Relaxed structures from a DFT study of an adlayer of atomic P on Al-terminated RuAl(100)

They can include metastable forms and reference structures, such as a clean host or a free molecule. Learned potentials proposed many of the starting structures, and made any amorphous part.

A slab (Al48P22Ru36), relaxed in rev-vdW-DF2 with the first 48 atoms held:
106
Lattice="10.7907 0 0 -4.1503 9.9606 0 0 0 25" pbc="T T F"
Al 0 0 6
Al 4.15 0.83 6
Al 8.3 1.66 6
Al 1.66 2.49 6
Al 5.81 3.32 6
Al -0.83 4.15 6
Al 3.32 4.98 6
Al 7.471 5.81 6
Al 0.83 6.64 6
Al 4.98 7.471 6
Al -1.66 8.3 6
Al 2.49 9.131 6
Ru 2.075 0.415 7.496
Ru 6.225 1.245 7.496
Ru -0.415 2.075 7.496
Ru 3.735 2.905 7.496
Ru 7.886 3.735 7.496
Ru 1.245 4.565 7.496
Ru 5.395 5.395 7.496
Ru -1.245 6.225 7.496
Ru 2.905 7.056 7.496
Ru 7.055 7.886 7.496
Ru 0.415 8.716 7.496
Ru 4.565 9.546 7.496
Al 0 0 8.993
Al 4.15 0.83 8.993
Al 8.3 1.66 8.993
Al 1.66 2.49 8.993
Al 5.81 3.32 8.993
Al -0.83 4.15 8.993
Al 3.32 4.98 8.993
Al 7.471 5.81 8.993
Al 0.83 6.64 8.993
Al 4.98 7.471 8.993
Al -1.66 8.3 8.993
Al 2.49 9.131 8.993
Ru 2.075 0.415 10.489
Ru 6.225 1.245 10.489
Ru -0.415 2.075 10.489
Ru 3.735 2.905 10.489
Ru 7.886 3.735 10.489
Ru 1.245 4.565 10.489
Ru 5.395 5.395 10.489
Ru -1.245 6.225 10.489
Ru 2.905 7.056 10.489
Ru 7.055 7.886 10.489
Ru 0.415 8.716 10.489
Ru 4.565 9.546 10.489
Al 4.161 0.846 11.936
Al 8.299 1.633 11.928
Al 1.676 2.497 11.932
Al 5.8 3.304 11.917
Al -0.805 4.162 11.928
Al 3.296 4.968 11.928
Al 7.481 5.827 11.917
Al 0.814 6.634 11.932
Al 4.982 7.498 11.928
Al -1.67 8.285 11.936
Al 2.49 9.148 11.932
Al 6.64 9.944 11.932
Ru 7.896 3.729 13.385
Ru 5.385 5.403 13.386
Ru 2.098 0.4 13.513
Ru -0.41 2.072 13.512
Ru 2.901 7.059 13.509
Ru 0.393 8.731 13.514
Ru 6.23 1.282 13.567
Ru 3.768 2.924 13.567
Ru 1.246 4.566 13.607
Ru -1.277 6.207 13.567
Ru 7.051 7.848 13.567
Ru 4.566 9.546 13.607
Al 0.039 0.014 14.71
Al 1.663 2.45 14.71
Al 0.83 6.681 14.71
Al 2.453 9.116 14.71
Al 4.171 0.862 14.793
Al 8.284 1.799 14.778
Al 5.93 3.499 14.816
Al -0.964 4.113 14.778
Al 3.454 5.019 14.779
Al 7.352 5.632 14.816
Al 4.997 7.332 14.779
Al -1.681 8.27 14.793
P 1.246 4.566 16.122
P 4.566 9.545 16.122
P 6.2 1.357 16.203
P 3.849 2.925 16.203
P -1.358 6.206 16.203
P 7.081 7.773 16.203
P 2.194 0.336 16.27
P 0.298 8.794 16.269
P -0.487 2.123 16.467
P 2.979 7.007 16.475
P 1.874 2.4 17.154
P 0.615 6.732 17.155
P 2.323 9.294 17.155
P -3.984 9.798 17.154
P 8.32 1.582 17.329
P -0.751 4.162 17.329
P 3.243 4.967 17.332
P 4.963 7.547 17.332
P 5.78 3.273 17.417
P 7.503 5.857 17.418
P 7.941 3.699 18.224
P 5.342 5.431 18.226

A slab (Al48P22Ru36), relaxed in rev-vdW-DF2 with the first 48 atoms held:
106
Lattice="10.7907 0 0 -4.1503 9.9606 0 0 0 25" pbc="T T F"
Al 0 0 6
Al 4.15 0.83 6
Al 8.3 1.66 6
Al 1.66 2.49 6
Al 5.81 3.32 6
Al -0.83 4.15 6
Al 3.32 4.98 6
Al 7.471 5.81 6
Al 0.83 6.64 6
Al 4.98 7.471 6
Al -1.66 8.3 6
Al 2.49 9.131 6
Ru 2.075 0.415 7.496
Ru 6.225 1.245 7.496
Ru -0.415 2.075 7.496
Ru 3.735 2.905 7.496
Ru 7.886 3.735 7.496
Ru 1.245 4.565 7.496
Ru 5.395 5.395 7.496
Ru -1.245 6.225 7.496
Ru 2.905 7.056 7.496
Ru 7.055 7.886 7.496
Ru 0.415 8.716 7.496
Ru 4.565 9.546 7.496
Al 0 0 8.993
Al 4.15 0.83 8.993
Al 8.3 1.66 8.993
Al 1.66 2.49 8.993
Al 5.81 3.32 8.993
Al -0.83 4.15 8.993
Al 3.32 4.98 8.993
Al 7.471 5.81 8.993
Al 0.83 6.64 8.993
Al 4.98 7.471 8.993
Al -1.66 8.3 8.993
Al 2.49 9.131 8.993
Ru 2.075 0.415 10.489
Ru 6.225 1.245 10.489
Ru -0.415 2.075 10.489
Ru 3.735 2.905 10.489
Ru 7.886 3.735 10.489
Ru 1.245 4.565 10.489
Ru 5.395 5.395 10.489
Ru -1.245 6.225 10.489
Ru 2.905 7.056 10.489
Ru 7.055 7.886 10.489
Ru 0.415 8.716 10.489
Ru 4.565 9.546 10.489
Al 4.178 0.812 11.934
Al 5.835 3.304 11.912
Al 7.498 5.792 11.934
Al -1.636 8.284 11.912
Al 10.754 0.024 11.953
Al 8.316 1.65 12.004
Al 1.615 2.52 11.963
Al -0.817 4.141 11.962
Al 3.284 5.005 11.953
Al 0.845 6.63 12.004
Al 4.935 7.501 11.963
Al 2.503 9.122 11.962
Ru 2.083 0.402 13.374
Ru 3.75 2.903 13.375
Ru 5.403 5.382 13.375
Ru 7.071 7.883 13.375
Ru 6.208 1.279 13.527
Ru 7.847 3.738 13.527
Ru -1.262 6.26 13.526
Ru 0.377 8.718 13.526
Ru -0.402 2.026 13.692
Ru 1.295 4.572 13.692
Ru 2.918 7.007 13.692
Ru 4.615 9.552 13.692
Al -0.873 4.179 14.671
Al 2.447 9.159 14.671
Al 4.059 0.89 14.835
Al 1.857 2.359 14.772
Al 5.659 3.421 14.804
Al 7.38 5.871 14.835
Al 5.176 7.34 14.772
Al -1.811 8.402 14.804
Al 3.504 4.858 14.879
Al -3.966 9.838 14.879
Al 8.202 1.726 14.955
Al 0.732 6.706 14.955
P 6.089 1.299 16.194
P -0.351 2.074 16.231
P 7.783 3.84 16.192
P 1.27 4.508 16.232
P -1.381 6.279 16.194
P 2.968 7.054 16.231
P 0.313 8.82 16.195
P 4.591 9.488 16.23
P 1.86 2.357 17.117
P -0.901 4.198 17.129
P 5.181 7.336 17.116
P 2.421 9.177 17.13
P 5.821 3.314 17.331
P -1.653 8.295 17.332
P 10.335 0.304 17.485
P 2.866 5.283 17.485
P 2.029 0.399 18.281
P 3.731 2.955 18.279
P 5.349 5.381 18.277
P 7.052 7.935 18.278
P 3.957 0.96 19.013
P 7.276 5.94 19.012

A slab (Al48P22Ru36), relaxed in rev-vdW-DF2 with the first 48 atoms held:
106
Lattice="10.7907 0 0 -4.1503 9.9606 0 0 0 25" pbc="T T F"
Al 0 0 6
Al 4.15 0.83 6
Al 8.3 1.66 6
Al 1.66 2.49 6
Al 5.81 3.32 6
Al -0.83 4.15 6
Al 3.32 4.98 6
Al 7.471 5.81 6
Al 0.83 6.64 6
Al 4.98 7.471 6
Al -1.66 8.3 6
Al 2.49 9.131 6
Ru 2.075 0.415 7.496
Ru 6.225 1.245 7.496
Ru -0.415 2.075 7.496
Ru 3.735 2.905 7.496
Ru 7.886 3.735 7.496
Ru 1.245 4.565 7.496
Ru 5.395 5.395 7.496
Ru -1.245 6.225 7.496
Ru 2.905 7.056 7.496
Ru 7.055 7.886 7.496
Ru 0.415 8.716 7.496
Ru 4.565 9.546 7.496
Al 0 0 8.993
Al 4.15 0.83 8.993
Al 8.3 1.66 8.993
Al 1.66 2.49 8.993
Al 5.81 3.32 8.993
Al -0.83 4.15 8.993
Al 3.32 4.98 8.993
Al 7.471 5.81 8.993
Al 0.83 6.64 8.993
Al 4.98 7.471 8.993
Al -1.66 8.3 8.993
Al 2.49 9.131 8.993
Ru 2.075 0.415 10.489
Ru 6.225 1.245 10.489
Ru -0.415 2.075 10.489
Ru 3.735 2.905 10.489
Ru 7.886 3.735 10.489
Ru 1.245 4.565 10.489
Ru 5.395 5.395 10.489
Ru -1.245 6.225 10.489
Ru 2.905 7.056 10.489
Ru 7.055 7.886 10.489
Ru 0.415 8.716 10.489
Ru 4.565 9.546 10.489
Al 10.772 0.002 11.943
Al 3.261 4.981 11.938
Al 4.978 7.529 11.921
Al 4.203 0.805 12
Al 8.27 1.631 12
Al 1.633 2.511 11.957
Al 5.836 3.301 11.953
Al -0.798 4.178 12.012
Al 7.521 5.806 11.964
Al 0.809 6.643 12.016
Al -1.614 8.229 12.007
Al 2.465 9.163 12.017
Ru 2.079 0.374 13.378
Ru 3.723 2.933 13.384
Ru 5.354 5.476 13.353
Ru 2.954 7.048 13.429
Ru 7.027 7.887 13.445
Ru -0.393 2.063 13.476
Ru 7.9 3.706 13.46
Ru 4.604 9.543 13.523
Ru 6.186 1.264 13.711
Ru 1.253 4.53 13.746
Ru -1.224 6.189 13.726
Ru 0.397 8.768 13.786
Al 5.759 3.489 14.726
Al 1.701 2.341 14.837
Al 3.45 4.999 14.84
Al 7.32 5.752 14.774
Al 1.018 6.678 14.817
Al 0.006 0.021 14.881
Al 8.419 1.634 14.939
Al -1.851 8.327 14.883
Al 2.685 9.014 14.873
Al 3.987 1.002 14.955
Al -0.963 3.909 15.035
Al 5.018 7.487 14.999
P 1.25 4.543 16.235
P -1.223 6.017 16.199
P 6.424 1.318 16.254
P 0.468 8.718 16.305
P 1.259 0.315 17.022
P 2.812 1.822 16.954
P 5.451 4.246 16.963
P 9.266 2.651 17.207
P 7.323 5.481 17.196
P 3.671 7.088 17.191
P 6.492 7.525 17.164
P 0.677 6.579 17.263
P 2.372 9.347 17.269
P 3.394 4.901 17.446
P -2.082 8.219 17.371
P 5.794 2.415 18.129
P 5.006 9.831 18.372
P 7.777 3.089 18.832
P 5.031 7.628 18.927
P 0.441 0.37 19.064
P -0.301 2.465 19.175
P 8.65 1.4 20.02

A slab (Al48P22Ru36), relaxed in rev-vdW-DF2 with the first 48 atoms held:
106
Lattice="10.7907 0 0 -4.1503 9.9606 0 0 0 25" pbc="T T F"
Al 0 0 6
Al 4.15 0.83 6
Al 8.3 1.66 6
Al 1.66 2.49 6
Al 5.81 3.32 6
Al -0.83 4.15 6
Al 3.32 4.98 6
Al 7.471 5.81 6
Al 0.83 6.64 6
Al 4.98 7.471 6
Al -1.66 8.3 6
Al 2.49 9.131 6
Ru 2.075 0.415 7.496
Ru 6.225 1.245 7.496
Ru -0.415 2.075 7.496
Ru 3.735 2.905 7.496
Ru 7.886 3.735 7.496
Ru 1.245 4.565 7.496
Ru 5.395 5.395 7.496
Ru -1.245 6.225 7.496
Ru 2.905 7.056 7.496
Ru 7.055 7.886 7.496
Ru 0.415 8.716 7.496
Ru 4.565 9.546 7.496
Al 0 0 8.993
Al 4.15 0.83 8.993
Al 8.3 1.66 8.993
Al 1.66 2.49 8.993
Al 5.81 3.32 8.993
Al -0.83 4.15 8.993
Al 3.32 4.98 8.993
Al 7.471 5.81 8.993
Al 0.83 6.64 8.993
Al 4.98 7.471 8.993
Al -1.66 8.3 8.993
Al 2.49 9.131 8.993
Ru 2.075 0.415 10.489
Ru 6.225 1.245 10.489
Ru -0.415 2.075 10.489
Ru 3.735 2.905 10.489
Ru 7.886 3.735 10.489
Ru 1.245 4.565 10.489
Ru 5.395 5.395 10.489
Ru -1.245 6.225 10.489
Ru 2.905 7.056 10.489
Ru 7.055 7.886 10.489
Ru 0.415 8.716 10.489
Ru 4.565 9.546 10.489
Al 5.817 3.293 11.931
Al 3.281 4.98 11.947
Al 7.51 5.818 11.929
Al 4.95 7.513 11.937
Al -1.645 8.276 11.939
Al 10.751 0.012 11.958
Al 4.17 0.814 11.958
Al 8.303 1.627 11.973
Al 1.643 2.523 11.971
Al -0.791 4.147 11.966
Al 0.82 6.638 11.997
Al 2.487 9.154 11.983
Ru 2.058 0.41 13.431
Ru 3.767 2.916 13.431
Ru 7.865 3.749 13.384
Ru 5.394 5.413 13.372
Ru 7.023 7.863 13.406
Ru 2.925 7.047 13.456
Ru 6.175 1.27 13.649
Ru -1.216 6.219 13.594
Ru 0.366 8.737 13.603
Ru -0.37 2.03 13.676
Ru 1.282 4.575 13.722
Ru 4.571 9.546 13.671
Al 8.26 1.79 14.749
Al -0.96 4.101 14.72
Al -1.83 8.3 14.738
Al 1.797 2.435 14.807
Al 7.32 5.775 14.842
Al 2.5 9.018 14.786
Al 4.02 0.902 14.861
Al 5.855 3.563 14.881
Al 3.507 5.014 14.856
Al 0.947 6.715 14.907
Al 5.017 7.337 14.888
Al -4.07 9.82 14.851
P 6.187 1.49 16.134
P -1.511 6.044 16.106
P 0.319 8.81 16.132
P -0.495 2.136 16.274
P 1.338 4.609 16.297
P 4.503 9.43 16.333
P 2.114 0.286 16.674
P 4.187 2.757 16.697
P 6.831 7.499 17.073
P 8.289 1.596 17.198
P -0.693 4.263 17.213
P -1.659 8.023 17.23
P 2.134 9.43 17.201
P 1.995 2.561 17.261
P 3.703 6.006 17.337
P 1.529 6.544 17.409
P 6.585 9.707 17.354
P 6.717 4.447 17.581
P 5.2 3.275 18.695
P 6.708 6.24 18.921
P 3.573 4.747 19.181
P 4.568 6.765 19.26

A slab (Al48P24Ru36), relaxed in rev-vdW-DF2 with the first 48 atoms held:
108
Lattice="10.7907 0 0 -4.1503 9.9606 0 0 0 25" pbc="T T F"
Al 0 0 6
Al 4.15 0.83 6
Al 8.3 1.66 6
Al 1.66 2.49 6
Al 5.81 3.32 6
Al -0.83 4.15 6
Al 3.32 4.98 6
Al 7.471 5.81 6
Al 0.83 6.64 6
Al 4.98 7.471 6
Al -1.66 8.3 6
Al 2.49 9.131 6
Ru 2.075 0.415 7.496
Ru 6.225 1.245 7.496
Ru -0.415 2.075 7.496
Ru 3.735 2.905 7.496
Ru 7.886 3.735 7.496
Ru 1.245 4.565 7.496
Ru 5.395 5.395 7.496
Ru -1.245 6.225 7.496
Ru 2.905 7.056 7.496
Ru 7.055 7.886 7.496
Ru 0.415 8.716 7.496
Ru 4.565 9.546 7.496
Al 0 0 8.993
Al 4.15 0.83 8.993
Al 8.3 1.66 8.993
Al 1.66 2.49 8.993
Al 5.81 3.32 8.993
Al -0.83 4.15 8.993
Al 3.32 4.98 8.993
Al 7.471 5.81 8.993
Al 0.83 6.64 8.993
Al 4.98 7.471 8.993
Al -1.66 8.3 8.993
Al 2.49 9.131 8.993
Ru 2.075 0.415 10.489
Ru 6.225 1.245 10.489
Ru -0.415 2.075 10.489
Ru 3.735 2.905 10.489
Ru 7.886 3.735 10.489
Ru 1.245 4.565 10.489
Ru 5.395 5.395 10.489
Ru -1.245 6.225 10.489
Ru 2.905 7.056 10.489
Ru 7.055 7.886 10.489
Ru 0.415 8.716 10.489
Ru 4.565 9.546 10.489
Al 10.789 0 11.895
Al 4.149 0.831 11.895
Al 8.299 1.661 11.895
Al 1.659 2.491 11.895
Al 5.809 3.321 11.895
Al -0.831 4.151 11.895
Al 3.319 4.981 11.895
Al 7.469 5.811 11.895
Al 0.829 6.641 11.895
Al 4.979 7.471 11.895
Al -1.661 8.301 11.895
Al 2.489 9.131 11.895
Ru 2.074 0.415 13.535
Ru 6.224 1.245 13.537
Ru -0.416 2.075 13.535
Ru 3.734 2.906 13.537
Ru 7.884 3.736 13.536
Ru 1.244 4.565 13.536
Ru 5.394 5.396 13.535
Ru -1.247 6.226 13.536
Ru 2.904 7.056 13.535
Ru 7.054 7.886 13.535
Ru 0.414 8.716 13.536
Ru 4.564 9.546 13.536
Al -0.001 0 14.692
Al 4.149 0.829 14.691
Al 8.301 1.66 14.691
Al 1.658 2.49 14.691
Al 5.809 3.321 14.691
Al -0.831 4.15 14.691
Al 3.319 4.981 14.691
Al 7.469 5.811 14.691
Al 0.829 6.64 14.691
Al 4.979 7.471 14.692
Al -1.662 8.301 14.691
Al 2.489 9.13 14.691
P 2.076 0.414 16.3
P 6.226 1.244 16.293
P -0.415 2.074 16.301
P 3.735 2.905 16.295
P 7.886 3.735 16.297
P 1.245 4.564 16.297
P 5.395 5.395 16.298
P -1.245 6.225 16.297
P 2.905 7.055 16.299
P 7.056 7.884 16.299
P 0.415 8.714 16.297
P 4.566 9.545 16.299
P -0.001 -0.001 17.142
P 4.15 0.83 17.14
P 8.298 1.661 17.141
P 1.661 2.491 17.141
P 5.809 3.32 17.139
P -0.831 4.151 17.141
P 3.319 4.98 17.141
P 7.47 5.809 17.141
P 0.83 6.64 17.141
P 4.979 7.47 17.142
P -1.66 8.3 17.141
P 2.489 9.131 17.14
